Relaxed structures from a DFT study of Ge on Se's site in free-standing monolayer GeSe (puckered)

They can include metastable forms and reference structures, such as a clean host or a free molecule. Learned potentials proposed many of the starting structures, and made any amorphous part.

A slab (Ge51Se49, charge +1, net moment 1 μB), relaxed in r2SCAN+rVV10:
100
Lattice="18.8253 0 0 0 23.1651 0 0 0 19" pbc="T T F"
Ge 0.002 22.972 7.81
Se 1.939 21.343 8.023
Se 16.905 21.376 8.044
Ge 15.001 23.157 8.098
Ge 0.011 18.418 8.185
Ge 3.841 23.142 8.185
Ge 11.272 23.139 8.225
Se 16.941 2.909 8.347
Ge 15.04 4.665 8.332
Ge 3.762 18.499 8.337
Ge 15.084 18.495 8.334
Se 5.686 21.388 8.349
Se 13.169 21.412 8.331
Ge 7.572 23.126 8.257
Se 9.384 2.918 8.434
Se 13.166 2.92 8.362
Ge 0.063 4.567 8.416
Ge 7.484 4.634 8.408
Ge 11.262 4.656 8.355
Ge 0.007 13.822 8.434
Ge 15.06 13.828 8.448
Ge 7.547 18.471 8.353
Ge 11.315 18.471 8.351
Se 9.43 21.382 8.411
Se 5.611 2.865 8.517
Ge 3.682 4.516 8.497
Ge 0.007 9.217 8.484
Ge 3.752 9.216 8.501
Ge 7.51 9.204 8.487
Ge 11.287 9.209 8.488
Ge 15.063 9.217 8.465
Ge 3.776 13.83 8.458
Ge 7.526 13.867 8.508
Ge 11.301 13.863 8.493
Se 1.902 16.748 8.491
Se 9.432 16.743 8.546
Se 16.943 16.746 8.491
Se 1.879 7.483 8.637
Se 5.622 7.469 8.603
Se 9.4 7.475 8.596
Se 13.18 7.479 8.586
Se 16.946 7.486 8.6
Se 1.892 12.105 8.619
Se 13.168 12.116 8.633
Se 16.945 12.104 8.607
Se 5.631 16.779 8.564
Se 13.221 16.775 8.569
Se 1.802 2.733 8.749
Se 5.662 12.118 8.655
Se 9.411 12.145 8.655
Ge 0.214 0.435 10.276
Ge 1.784 21.001 10.481
Ge 17.063 21.028 10.508
Se 15.065 0.507 10.594
Ge 17.035 2 10.631
Se 0.001 19.232 10.592
Se 3.829 0.364 10.704
Se 7.569 0.518 10.727
Se 11.313 0.572 10.683
Ge 13.187 2.291 10.796
Se 11.302 5.104 10.844
Se 15.075 5.072 10.818
Se 7.536 19.119 10.787
Se 11.349 19.139 10.782
Se 3.668 19.276 10.765
Se 15.18 19.293 10.76
Ge 5.668 20.891 10.836
Ge 13.2 20.914 10.825
Ge 5.648 2.162 10.946
Ge 9.418 2.285 10.876
Se 3.748 5.125 10.924
Se 7.511 5.122 10.884
Se 18.784 5.094 10.863
Se 7.528 9.774 10.95
Se 11.294 9.776 10.949
Se 15.06 9.789 10.925
Se 18.821 9.796 10.94
Se 0.006 14.471 10.878
Se 3.754 14.486 10.903
Se 11.317 14.503 10.94
Se 15.086 14.474 10.896
Ge 9.435 20.844 10.889
Ge 9.411 6.839 11.042
Ge 13.197 6.818 11.029
Ge 16.924 6.835 11.04
Se 3.762 9.792 10.96
Se 7.526 14.518 10.952
Ge 1.876 16.208 10.977
Ge 5.627 16.233 11.034
Ge 9.428 16.241 11.025
Ge 13.215 16.216 11.038
Ge 16.96 16.204 10.975
Ge 1.849 6.835 11.079
Ge 5.63 6.862 11.056
Ge 1.878 11.525 11.083
Ge 5.652 11.513 11.111
Ge 9.412 11.506 11.106
Ge 13.178 11.513 11.087
Ge 16.938 11.524 11.071
Ge 1.969 2.004 11.19

A slab (Ge51Se49, charge +1, net moment 1 μB), relaxed in r2SCAN+rVV10:
100
Lattice="18.8253 0 0 0 23.1651 0 0 0 19" pbc="T T F"
Ge 0.298 0.081 7.893
Ge 3.91 23.047 7.951
Se 1.862 2.865 8.067
Ge 3.778 4.63 8.138
Se 1.963 21.363 8.06
Ge 7.598 23.104 8.123
Se 5.655 2.904 8.194
Ge 7.551 4.65 8.191
Ge 18.727 4.561 8.202
Ge 3.773 18.502 8.227
Ge 7.56 18.471 8.238
Se 5.74 21.334 8.23
Ge 11.316 23.14 8.249
Se 9.421 2.915 8.32
Ge 15.075 4.567 8.324
Ge 11.295 4.653 8.272
Ge 3.751 9.22 8.264
Ge 7.511 9.215 8.284
Ge 11.303 9.216 8.32
Ge 15.068 9.215 8.331
Ge 18.809 9.22 8.3
Ge 3.762 13.848 8.271
Ge 11.316 13.848 8.327
Ge 15.061 13.832 8.33
Ge 18.822 13.837 8.301
Ge 7.54 13.867 8.309
Ge 11.331 18.499 8.274
Ge 15.113 18.515 8.312
Ge 18.795 18.491 8.259
Ge 15.009 0.137 8.405
Se 13.158 2.889 8.417
Se 1.866 7.49 8.392
Se 5.623 7.475 8.391
Se 9.404 7.492 8.403
Se 13.188 7.478 8.441
Se 16.94 7.477 8.447
Se 1.882 12.116 8.432
Se 5.655 12.138 8.43
Se 1.863 16.802 8.409
Se 5.648 16.768 8.399
Se 9.454 16.756 8.414
Se 13.235 16.794 8.439
Se 9.462 21.385 8.367
Se 13.239 21.448 8.444
Se 16.926 2.778 8.515
Se 9.421 12.132 8.464
Se 13.182 12.103 8.487
Se 16.943 12.11 8.466
Se 16.953 16.75 8.463
Se 17.1 21.769 8.69
Ge 1.632 1.821 10.278
Se 3.736 0.5 10.409
Ge 18.447 0.119 10.485
Se 7.485 0.583 10.567
Ge 5.606 2.308 10.634
Se 3.717 5.053 10.61
Ge 1.849 20.994 10.565
Se 11.237 0.592 10.7
Se 0.034 5.081 10.653
Se 7.492 5.132 10.673
Se 11.267 5.189 10.742
Se 3.766 9.789 10.724
Se 7.511 9.783 10.744
Se 3.763 14.463 10.723
Se 7.533 19.094 10.688
Se 11.317 19.102 10.73
Se 0.072 19.166 10.717
Se 3.736 19.212 10.66
Ge 5.68 20.859 10.726
Ge 9.353 2.316 10.775
Se 15.063 5.143 10.774
Ge 1.882 6.827 10.825
Ge 5.583 6.818 10.834
Se 0.012 9.787 10.759
Se 11.283 9.77 10.784
Se 15.07 9.775 10.793
Se 0.02 14.439 10.759
Se 15.075 14.446 10.786
Se 7.53 14.481 10.761
Se 11.319 14.475 10.775
Se 15.103 19.129 10.768
Ge 9.421 20.821 10.836
Se 14.923 0.637 10.862
Ge 13.049 2.374 10.894
Ge 16.983 6.834 10.891
Ge 9.363 6.896 10.857
Ge 13.179 6.897 10.899
Ge 1.891 11.519 10.891
Ge 5.636 11.523 10.885
Ge 9.4 11.507 10.916
Ge 13.177 11.498 10.942
Ge 16.955 11.51 10.924
Ge 1.889 16.179 10.879
Ge 5.639 16.204 10.863
Ge 9.427 16.203 10.881
Ge 13.209 16.195 10.906
Ge 16.963 16.156 10.925
Ge 13.19 20.841 10.896
Ge 16.916 2.166 10.973
Ge 17.039 20.798 11.107

A slab (Ge51Se49, charge +1, net moment 3 μB), relaxed in r2SCAN+rVV10:
100
Lattice="18.8253 0 0 0 23.1651 0 0 0 19" pbc="T T F"
Ge 0 23.034 8.002
Ge 3.833 23.128 8.019
Ge 14.995 23.123 8.017
Se 1.92 21.385 8.058
Se 16.909 21.381 8.061
Ge 7.559 23.112 8.078
Ge 11.269 23.111 8.078
Se 5.663 2.911 8.219
Se 9.414 2.929 8.248
Se 13.165 2.91 8.221
Ge 0 4.595 8.168
Ge 3.775 4.629 8.177
Ge 15.051 4.628 8.178
Ge 7.542 4.668 8.186
Ge 11.286 4.668 8.186
Ge 0.001 18.443 8.153
Ge 7.533 18.449 8.229
Ge 11.294 18.45 8.23
Ge 3.761 18.482 8.24
Ge 15.066 18.483 8.242
Se 5.67 21.385 8.233
Se 13.156 21.383 8.232
Se 1.885 2.857 8.25
Se 16.941 2.857 8.256
Se 9.414 21.37 8.271
Se 9.413 7.513 8.446
Ge 0.001 9.233 8.364
Ge 3.754 9.233 8.362
Ge 7.518 9.237 8.368
Ge 11.308 9.238 8.367
Ge 15.073 9.234 8.362
Ge 0.001 13.831 8.355
Ge 3.764 13.832 8.362
Ge 7.525 13.847 8.388
Ge 11.302 13.847 8.389
Ge 15.063 13.832 8.361
Se 9.413 16.725 8.436
Se 1.883 16.756 8.428
Se 5.631 16.753 8.45
Se 13.196 16.753 8.45
Se 16.945 16.757 8.428
Se 1.876 7.497 8.471
Se 5.632 7.495 8.459
Se 13.194 7.498 8.459
Se 16.951 7.497 8.47
Se 1.882 12.11 8.529
Se 5.648 12.114 8.542
Se 9.413 12.124 8.546
Se 13.18 12.114 8.542
Se 16.945 12.11 8.529
Se 3.801 0.536 10.505
Se 15.025 0.533 10.504
Se 7.539 0.575 10.528
Se 11.289 0.575 10.528
Ge 1.828 20.971 10.537
Ge 17.001 20.975 10.54
Ge 0.004 0.253 10.554
Ge 1.84 2.044 10.575
Ge 16.987 2.04 10.58
Se 0.001 5.056 10.639
Se 0 19.24 10.575
Ge 5.682 2.306 10.66
Ge 9.414 2.305 10.694
Ge 13.146 2.305 10.662
Se 3.744 5.061 10.661
Se 7.524 5.121 10.678
Se 11.302 5.122 10.677
Se 15.081 5.064 10.661
Se 7.524 19.127 10.662
Se 11.303 19.127 10.663
Se 3.725 19.217 10.669
Se 15.102 19.22 10.671
Ge 5.664 20.88 10.725
Ge 13.161 20.881 10.725
Se 0.001 9.777 10.828
Se 3.76 9.773 10.827
Se 7.526 9.768 10.836
Se 11.3 9.767 10.835
Se 15.068 9.773 10.827
Se 0.001 14.47 10.801
Se 3.753 14.48 10.808
Se 7.522 14.487 10.832
Se 11.306 14.488 10.832
Se 15.074 14.48 10.808
Ge 9.413 20.851 10.752
Ge 1.871 6.794 10.892
Ge 5.621 6.818 10.891
Ge 13.205 6.82 10.89
Ge 16.956 6.795 10.891
Ge 9.413 6.852 10.88
Ge 1.875 16.203 10.907
Ge 5.633 16.215 10.924
Ge 9.413 16.215 10.916
Ge 13.195 16.215 10.924
Ge 16.952 16.203 10.907
Ge 1.881 11.507 10.986
Ge 5.642 11.502 10.995
Ge 9.413 11.498 10.998
Ge 13.184 11.501 10.995
Ge 16.946 11.508 10.986

A slab (Ge51Se49, charge +2), relaxed in HSE06:
100
Lattice="18.9911 0 0 0 23.0254 0 0 0 19" pbc="T T F"
Se 17.046 3.135 7.825
Ge 18.908 22.765 7.768
Ge 15.183 22.919 7.997
Ge 15.053 4.835 8.106
Ge 11.393 0.012 8.214
Se 13.275 2.971 8.158
Ge 0.141 4.619 8.192
Ge 11.342 4.677 8.227
Se 17.043 21.142 8.225
Ge 7.607 0.021 8.31
Ge 15.188 9.242 8.323
Ge 0.02 18.297 8.284
Ge 15.179 18.298 8.3
Ge 11.392 18.361 8.34
Ge 3.837 0.074 8.362
Se 9.49 2.919 8.404
Ge 7.659 4.717 8.403
Se 5.589 7.261 8.447
Se 9.504 7.469 8.442
Se 13.302 7.48 8.432
Se 17.094 7.503 8.406
Ge 3.768 9.146 8.407
Ge 7.557 9.104 8.408
Ge 11.403 9.235 8.404
Ge 18.984 9.255 8.386
Ge 3.823 13.738 8.419
Ge 7.572 13.716 8.423
Ge 11.338 13.722 8.384
Ge 0.022 13.757 8.376
Ge 15.177 13.771 8.366
Ge 3.787 18.392 8.382
Ge 7.595 18.408 8.386
Se 1.914 21.323 8.392
Se 9.498 21.317 8.438
Se 13.301 21.285 8.362
Se 5.7 3.047 8.536
Se 1.855 7.473 8.522
Se 9.448 11.945 8.522
Se 1.922 12.013 8.525
Se 13.265 12.031 8.48
Se 17.092 12.047 8.484
Se 1.931 16.613 8.506
Se 13.266 16.6 8.513
Se 17.098 16.592 8.457
Se 9.483 16.669 8.548
Se 5.682 21.331 8.497
Ge 3.947 4.854 8.568
Se 5.699 11.983 8.589
Se 5.688 16.688 8.556
Se 1.61 2.55 8.734
Ge 17.226 2.172 9.996
Ge 0.354 0.84 10.153
Se 15.334 0.752 10.444
Ge 13.322 2.467 10.612
Se 15.258 5.03 10.61
Se 18.89 5.074 10.644
Se 11.501 0.66 10.653
Se 11.448 5.126 10.726
Se 15.229 18.993 10.748
Se 18.975 18.969 10.726
Ge 17.114 20.706 10.735
Se 7.656 0.624 10.768
Ge 17.059 6.85 10.833
Se 15.189 9.748 10.795
Se 0.005 14.317 10.84
Se 11.356 14.286 10.846
Se 15.182 14.318 10.835
Se 7.611 19.043 10.833
Se 11.436 19.045 10.783
Se 3.742 19.06 10.835
Se 3.912 0.605 10.865
Ge 9.565 2.354 10.861
Se 7.648 5.209 10.885
Ge 13.359 6.813 10.87
Ge 9.573 6.918 10.916
Se 7.555 9.571 10.87
Se 3.775 9.658 10.875
Se 11.406 9.705 10.879
Se 18.961 9.753 10.854
Ge 13.302 11.481 10.946
Se 3.808 14.335 10.876
Se 7.59 14.347 10.873
Ge 17.092 16.046 10.939
Ge 1.827 20.736 10.873
Ge 13.338 20.742 10.852
Ge 9.522 20.771 10.914
Ge 5.801 2.357 10.988
Se 3.743 5.172 11.007
Ge 1.778 6.867 10.97
Ge 5.723 6.918 10.96
Ge 1.894 11.448 10.987
Ge 5.686 11.365 11.04
Ge 9.462 11.369 10.982
Ge 17.068 11.501 10.952
Ge 13.262 16.022 10.976
Ge 1.903 16.053 10.981
Ge 5.695 16.077 11.015
Ge 9.491 16.061 11.008
Ge 5.7 20.761 10.964
Ge 2.117 2.342 11.232

A slab (Ge51Se49, charge +2), relaxed in HSE06:
100
Lattice="18.9911 0 0 0 23.0254 0 0 0 19" pbc="T T F"
Se 2.013 21.164 7.722
Ge 0.051 22.87 7.74
Se 17.016 21.355 7.9
Ge 18.985 18.157 8.019
Ge 15.116 0.204 8.129
Ge 3.864 0.047 8.153
Ge 7.63 0.052 8.329
Ge 11.339 0.081 8.293
Se 17.126 2.972 8.297
Ge 3.807 18.327 8.293
Se 13.25 2.938 8.383
Ge 15.152 4.68 8.417
Ge 7.623 18.439 8.439
Ge 15.248 18.463 8.4
Se 5.721 21.339 8.35
Se 13.31 21.444 8.38
Se 9.419 2.908 8.503
Ge 0.118 4.623 8.457
Ge 7.49 4.612 8.499
Ge 11.302 4.666 8.459
Ge 3.823 13.714 8.513
Ge 15.157 13.72 8.532
Ge 18.976 13.691 8.476
Se 1.933 16.568 8.474
Se 17.046 16.607 8.516
Ge 11.443 18.49 8.47
Se 9.497 21.321 8.457
Se 5.593 2.819 8.556
Ge 3.645 4.481 8.583
Ge 11.384 9.073 8.616
Ge 15.179 9.119 8.552
Ge 3.819 9.23 8.585
Ge 7.573 9.154 8.596
Ge 18.987 9.196 8.57
Ge 7.64 13.767 8.595
Ge 11.403 13.772 8.593
Se 5.707 16.69 8.646
Se 13.308 7.305 8.685
Se 5.672 7.438 8.698
Se 9.464 7.373 8.689
Se 17.089 7.416 8.668
Se 1.923 7.505 8.665
Se 1.904 11.99 8.675
Se 5.752 12.03 8.74
Se 17.058 11.992 8.68
Se 9.545 16.757 8.677
Se 13.363 16.793 8.722
Se 9.528 12.034 8.799
Se 13.257 12.011 8.759
Se 1.765 2.713 8.868
Ge 1.805 20.71 10.087
Ge 17.333 20.989 10.28
Ge 0.437 22.85 10.314
Se 18.987 19.108 10.401
Se 15.277 0.713 10.619
Se 3.677 0.314 10.695
Ge 16.913 2.651 10.719
Se 3.642 19.24 10.727
Se 7.547 0.529 10.819
Se 11.368 0.602 10.766
Ge 13.237 2.352 10.832
Se 15.435 19.41 10.81
Ge 5.702 20.899 10.837
Se 0.018 5.165 10.921
Se 18.988 14.349 10.919
Se 7.569 19.127 10.861
Se 11.5 19.203 10.887
Ge 9.513 20.859 10.945
Ge 13.354 21.005 10.873
Ge 5.562 2.146 10.973
Ge 9.432 2.306 10.951
Se 15.289 4.893 10.97
Se 7.527 5.048 10.982
Se 11.369 5.032 10.972
Se 3.756 5.113 11.01
Se 15.179 9.682 11.012
Se 18.975 9.717 11.037
Se 3.788 14.373 10.959
Se 15.212 14.389 10.979
Se 7.617 14.458 11.035
Se 11.425 14.468 11.032
Ge 1.885 16.077 10.986
Ge 17.111 16.091 11.016
Ge 13.28 6.707 11.107
Ge 9.43 6.777 11.141
Ge 17.101 6.816 11.113
Ge 1.912 6.904 11.114
Se 11.405 9.615 11.08
Se 7.6 9.688 11.068
Se 3.806 9.751 11.058
Ge 5.681 16.127 11.116
Ge 9.524 16.204 11.145
Ge 5.656 6.828 11.15
Ge 9.519 11.38 11.247
Ge 13.282 11.389 11.208
Ge 17.064 11.435 11.15
Ge 1.887 11.465 11.154
Ge 5.723 11.459 11.205
Ge 13.344 16.154 11.177
Ge 1.738 1.892 11.278

A slab (Ge51Se49, charge +1, net moment 1 μB), relaxed in HSE06:
100
Lattice="18.9911 0 0 0 23.0254 0 0 0 19" pbc="T T F"
Ge 0.033 22.778 7.732
Ge 15.209 23.005 8.027
Se 17.043 3.06 8.078
Ge 0.02 18.304 8.138
Se 1.973 21.181 8.118
Se 17.085 21.203 8.087
Ge 11.402 0.014 8.169
Se 13.274 2.936 8.239
Ge 11.338 4.641 8.248
Ge 15.089 4.768 8.176
Ge 11.422 18.375 8.237
Ge 15.212 18.353 8.206
Ge 3.846 22.997 8.229
Ge 7.627 23.016 8.242
Ge 0.065 4.624 8.297
Ge 7.544 9.122 8.338
Ge 0.01 9.198 8.34
Ge 11.353 9.187 8.337
Ge 15.179 9.202 8.297
Ge 0.012 13.748 8.286
Ge 11.376 13.749 8.309
Ge 15.183 13.742 8.277
Ge 3.815 13.756 8.32
Ge 7.591 13.765 8.342
Se 17.093 16.609 8.343
Ge 3.813 18.371 8.254
Ge 7.622 18.379 8.264
Se 9.522 21.291 8.338
Se 13.321 21.31 8.265
Se 9.454 2.894 8.375
Ge 7.555 4.633 8.363
Se 9.464 7.423 8.438
Se 13.27 7.467 8.409
Se 17.091 7.466 8.415
Ge 3.786 9.167 8.373
Se 1.915 12.024 8.449
Se 13.272 12.015 8.424
Se 17.095 12.022 8.418
Se 1.932 16.617 8.367
Se 13.315 16.643 8.409
Se 5.713 16.658 8.431
Se 9.523 16.654 8.415
Se 5.727 21.274 8.351
Se 5.643 2.871 8.509
Ge 3.707 4.493 8.526
Se 5.635 7.367 8.464
Se 1.895 7.451 8.501
Se 5.707 12.027 8.488
Se 9.475 12.019 8.461
Se 1.673 2.635 8.769
Ge 0.275 0.763 10.107
Ge 17.182 2.225 10.364
Se 15.289 0.62 10.494
Se 11.459 0.593 10.624
Se 0.003 18.988 10.567
Se 15.277 19.065 10.649
Ge 1.848 20.76 10.594
Ge 17.179 20.773 10.564
Se 7.651 0.525 10.713
Ge 13.334 2.35 10.681
Se 11.399 5.116 10.73
Se 15.192 5.106 10.67
Se 18.907 5.131 10.742
Se 0.002 14.349 10.737
Se 15.2 14.338 10.732
Se 3.751 19.044 10.702
Se 7.635 18.99 10.71
Se 11.464 19.028 10.677
Ge 13.35 20.768 10.742
Se 3.88 0.398 10.754
Ge 9.532 2.293 10.82
Se 7.584 5.134 10.827
Se 3.79 9.735 10.828
Se 7.572 9.684 10.797
Se 11.381 9.719 10.799
Se 15.182 9.742 10.76
Se 18.978 9.752 10.795
Se 11.402 14.349 10.763
Se 3.804 14.367 10.771
Se 7.609 14.385 10.792
Ge 1.9 16.087 10.844
Ge 17.094 16.075 10.819
Ge 5.722 20.714 10.82
Ge 9.538 20.731 10.804
Ge 5.729 2.182 10.946
Se 3.754 5.132 10.914
Ge 13.294 6.849 10.86
Ge 5.684 6.872 10.936
Ge 9.502 6.86 10.9
Ge 17.041 6.885 10.864
Ge 5.701 11.45 10.946
Ge 9.471 11.432 10.919
Ge 1.892 11.48 10.915
Ge 13.281 11.468 10.886
Ge 17.075 11.485 10.885
Ge 5.703 16.105 10.894
Ge 9.519 16.103 10.882
Ge 13.308 16.07 10.87
Ge 1.832 6.868 10.952
Ge 2.066 2.082 11.268

A slab (Ge51Se49, charge +1, net moment 3 μB), relaxed in HSE06:
100
Lattice="18.9911 0 0 0 23.0254 0 0 0 19" pbc="T T F"
Se 1.928 21.252 8.131
Se 17.064 21.251 8.132
Ge 0.001 22.882 8.08
Ge 3.849 23.009 8.086
Ge 7.617 23.001 8.142
Ge 11.375 23.001 8.142
Ge 15.143 23.009 8.087
Se 1.907 2.855 8.245
Se 5.712 2.885 8.233
Se 13.28 2.885 8.233
Se 17.084 2.855 8.247
Ge 0 4.598 8.171
Ge 3.824 4.622 8.182
Ge 7.613 4.636 8.193
Ge 11.379 4.636 8.194
Ge 15.167 4.623 8.182
Ge 0.001 18.34 8.177
Se 9.496 2.891 8.268
Ge 0 9.183 8.305
Ge 3.792 9.179 8.305
Ge 7.588 9.178 8.315
Ge 11.403 9.179 8.315
Ge 15.199 9.18 8.306
Ge 0 13.753 8.304
Ge 3.8 13.755 8.311
Ge 7.595 13.769 8.335
Ge 11.396 13.769 8.335
Ge 15.191 13.755 8.311
Ge 3.794 18.379 8.256
Ge 7.596 18.371 8.253
Ge 11.395 18.371 8.254
Ge 15.198 18.379 8.257
Se 5.707 21.271 8.278
Se 9.496 21.26 8.308
Se 13.284 21.271 8.278
Se 1.894 7.443 8.404
Se 5.685 7.435 8.401
Se 9.496 7.448 8.39
Se 13.306 7.436 8.4
Se 17.098 7.443 8.404
Se 1.901 12.028 8.444
Se 17.09 12.028 8.444
Se 1.901 16.646 8.406
Se 9.496 16.646 8.421
Se 17.091 16.646 8.406
Se 5.687 16.657 8.429
Se 13.305 16.657 8.429
Se 5.702 12.032 8.46
Se 9.496 12.039 8.467
Se 13.29 12.032 8.46
Ge 0 0.336 10.63
Se 3.825 0.564 10.569
Se 7.598 0.584 10.592
Se 11.394 0.584 10.592
Se 15.166 0.564 10.57
Ge 1.882 2.1 10.578
Ge 17.109 2.101 10.579
Se 0 5.054 10.636
Se 0 19.072 10.612
Ge 1.851 20.803 10.612
Ge 17.142 20.804 10.613
Ge 5.734 2.333 10.684
Ge 9.496 2.317 10.723
Ge 13.257 2.333 10.684
Se 3.779 5.057 10.661
Se 7.59 5.103 10.678
Se 11.401 5.104 10.678
Se 15.213 5.058 10.66
Se 7.587 19.011 10.696
Se 11.405 19.012 10.696
Se 3.76 19.068 10.697
Se 15.233 19.069 10.697
Ge 1.889 6.799 10.838
Ge 5.676 6.814 10.844
Ge 9.495 6.839 10.835
Ge 13.316 6.815 10.844
Ge 17.103 6.799 10.838
Se 0 9.715 10.768
Se 3.793 9.711 10.769
Se 7.593 9.703 10.781
Se 11.398 9.703 10.781
Se 15.198 9.711 10.77
Se 0 14.348 10.758
Se 3.792 14.358 10.765
Se 7.592 14.371 10.786
Se 11.4 14.371 10.786
Se 15.2 14.358 10.765
Ge 9.496 20.737 10.783
Ge 5.703 20.753 10.761
Ge 13.289 20.754 10.761
Ge 1.898 11.447 10.903
Ge 5.694 11.439 10.915
Ge 9.496 11.435 10.92
Ge 13.297 11.439 10.915
Ge 17.094 11.447 10.903
Ge 1.895 16.077 10.876
Ge 5.687 16.095 10.893
Ge 9.496 16.101 10.889
Ge 13.305 16.095 10.893
Ge 17.097 16.078 10.876

A slab (Ge51Se49, net moment 2 μB), relaxed in HSE06:
100
Lattice="18.9911 0 0 0 23.0254 0 0 0 19" pbc="T T F"
Ge 18.959 22.894 8.028
Se 1.918 21.221 8.134
Se 17.043 21.228 8.121
Ge 15.131 22.97 8.101
Ge 11.377 4.613 8.239
Ge 15.204 4.584 8.232
Ge 7.598 18.349 8.244
Ge 11.39 18.334 8.233
Ge -0.002 18.375 8.192
Ge 3.831 22.982 8.174
Ge 7.611 22.97 8.182
Ge 11.37 22.972 8.161
Se 17.097 2.816 8.305
Se 9.48 2.881 8.316
Se 13.285 2.872 8.277
Ge 0.06 4.519 8.291
Ge 3.771 4.558 8.295
Ge 7.563 4.596 8.262
Ge 0.002 9.173 8.343
Ge 3.782 9.188 8.347
Ge 7.597 9.201 8.336
Ge 11.406 9.177 8.335
Ge 15.207 9.171 8.333
Ge 0.001 13.772 8.323
Ge 3.793 13.768 8.328
Ge 7.588 13.783 8.349
Ge 11.402 13.791 8.343
Ge 15.199 13.778 8.325
Ge 3.794 18.402 8.266
Ge 15.187 18.381 8.252
Se 5.717 21.234 8.287
Se 9.496 21.231 8.313
Se 13.261 21.233 8.273
Se 5.688 2.845 8.374
Se 13.307 7.438 8.436
Se 5.696 7.478 8.428
Se 9.498 7.458 8.43
Se 5.681 16.647 8.406
Se 9.49 16.604 8.385
Se 13.301 16.627 8.393
Se 1.898 16.666 8.393
Se 17.093 16.657 8.385
Se 1.921 2.8 8.52
Se 1.891 7.443 8.458
Se 17.1 7.44 8.452
Se 1.896 12.042 8.467
Se 5.692 12.042 8.473
Se 17.096 12.046 8.46
Se 9.497 12.063 8.468
Se 13.299 12.055 8.465
Ge 0.159 0.35 10.528
Se 7.623 0.515 10.638
Se 15.15 0.485 10.584
Se 11.393 0.554 10.61
Ge 17.171 1.936 10.606
Se 18.976 19.076 10.618
Ge 1.832 20.821 10.604
Ge 17.148 20.855 10.604
Se 3.855 0.416 10.657
Ge 13.281 2.279 10.718
Se 3.812 5.139 10.744
Se 7.589 5.128 10.726
Se 11.401 5.097 10.715
Se 15.209 5.057 10.702
Se 18.977 5.065 10.738
Se 11.399 18.947 10.675
Se 3.763 19.049 10.701
Se 7.601 18.957 10.685
Se 15.22 19.038 10.681
Ge 5.694 2.192 10.812
Ge 9.49 2.274 10.76
Se 3.792 9.736 10.808
Se 7.603 9.746 10.799
Se 11.402 9.74 10.791
Se 15.196 9.739 10.789
Se 18.987 9.74 10.8
Se -0.001 14.384 10.767
Se 3.784 14.387 10.774
Se 7.583 14.382 10.795
Se 11.404 14.384 10.791
Se 15.207 14.388 10.772
Ge 5.707 20.717 10.761
Ge 9.501 20.678 10.779
Ge 13.287 20.694 10.751
Ge 1.884 6.816 10.903
Ge 9.498 6.838 10.872
Ge 13.321 6.802 10.876
Ge 17.096 6.797 10.889
Ge 5.692 6.872 10.876
Ge 1.893 11.469 10.925
Ge 5.694 11.467 10.927
Ge 9.504 11.475 10.919
Ge 13.301 11.47 10.916
Ge 17.091 11.471 10.916
Ge 1.892 16.118 10.858
Ge 5.684 16.121 10.87
Ge 9.494 16.11 10.859
Ge 13.305 16.122 10.862
Ge 17.096 16.121 10.853
Ge 1.963 2.102 10.972

A slab (Ge51Se49, charge -1, net moment 1 μB), relaxed in r2SCAN+rVV10:
100
Lattice="18.8253 0 0 0 23.1651 0 0 0 19" pbc="T T F"
Ge 0.002 22.994 7.977
Se 1.946 21.33 8.063
Se 16.884 21.33 8.063
Ge 3.824 23.101 8.128
Ge 15.004 23.1 8.129
Ge 7.54 18.403 8.191
Ge 11.285 18.403 8.191
Ge 0.001 18.525 8.183
Ge 7.554 23.104 8.167
Ge 11.274 23.104 8.167
Ge 7.503 4.633 8.331
Ge 11.323 4.632 8.331
Ge 3.778 18.52 8.264
Ge 15.048 18.523 8.266
Se 5.698 21.36 8.258
Se 9.413 21.366 8.296
Se 13.129 21.359 8.258
Se 5.634 2.893 8.423
Se 9.413 2.929 8.388
Se 13.192 2.892 8.423
Ge 0 4.515 8.421
Ge 3.702 4.577 8.371
Ge 15.123 4.577 8.37
Ge 0 9.222 8.433
Ge 3.741 9.232 8.426
Ge 7.522 9.25 8.412
Ge 15.084 9.232 8.425
Ge 11.303 9.25 8.412
Ge 0 13.866 8.356
Ge 3.749 13.862 8.356
Ge 7.514 13.867 8.37
Ge 11.312 13.869 8.371
Ge 15.076 13.864 8.357
Se 5.636 16.721 8.389
Se 9.412 16.657 8.36
Se 13.189 16.721 8.387
Se 1.878 16.8 8.394
Se 16.948 16.801 8.394
Se 5.639 7.527 8.546
Se 9.413 7.527 8.544
Se 13.186 7.528 8.545
Se 1.872 12.136 8.535
Se 5.625 12.136 8.529
Se 13.2 12.138 8.529
Se 16.953 12.137 8.535
Se 9.413 12.151 8.519
Se 1.877 2.822 8.59
Se 16.948 2.822 8.588
Se 1.872 7.499 8.579
Se 16.953 7.499 8.578
Ge 0 0.326 10.419
Ge 1.77 21.08 10.538
Ge 17.071 21.089 10.538
Se 3.831 0.374 10.612
Se 14.996 0.372 10.612
Se 7.555 0.513 10.626
Se 11.271 0.512 10.626
Se 7.545 19.041 10.62
Se 11.281 19.039 10.619
Se 0.003 19.262 10.587
Se 3.746 19.179 10.674
Se 15.083 19.179 10.674
Ge 5.665 20.802 10.735
Ge 13.164 20.799 10.736
Ge 5.62 2.161 10.838
Ge 9.414 2.246 10.813
Ge 13.206 2.16 10.839
Se 3.769 5.15 10.827
Se 7.523 5.153 10.801
Se 11.304 5.152 10.8
Se 15.056 5.15 10.825
Se 0 14.531 10.782
Se 3.742 14.529 10.787
Se 7.512 14.494 10.804
Se 11.313 14.496 10.805
Se 15.085 14.532 10.787
Ge 9.413 16.216 10.844
Ge 9.414 20.76 10.751
Se -0.001 5.124 10.871
Se 0 9.839 10.882
Se 3.756 9.838 10.875
Se 15.069 9.839 10.875
Se 7.528 9.853 10.861
Se 11.298 9.853 10.861
Ge 1.875 16.274 10.858
Ge 5.634 16.256 10.859
Ge 13.192 16.259 10.858
Ge 16.951 16.277 10.858
Ge 1.856 1.956 10.993
Ge 16.969 1.956 10.991
Ge 1.874 6.849 11.023
Ge 16.95 6.849 11.023
Ge 5.632 6.876 10.986
Ge 9.413 6.867 10.979
Ge 13.193 6.877 10.985
Ge 1.877 11.57 10.993
Ge 5.636 11.572 10.984
Ge 9.413 11.586 10.973
Ge 13.189 11.573 10.984
Ge 16.948 11.57 10.993
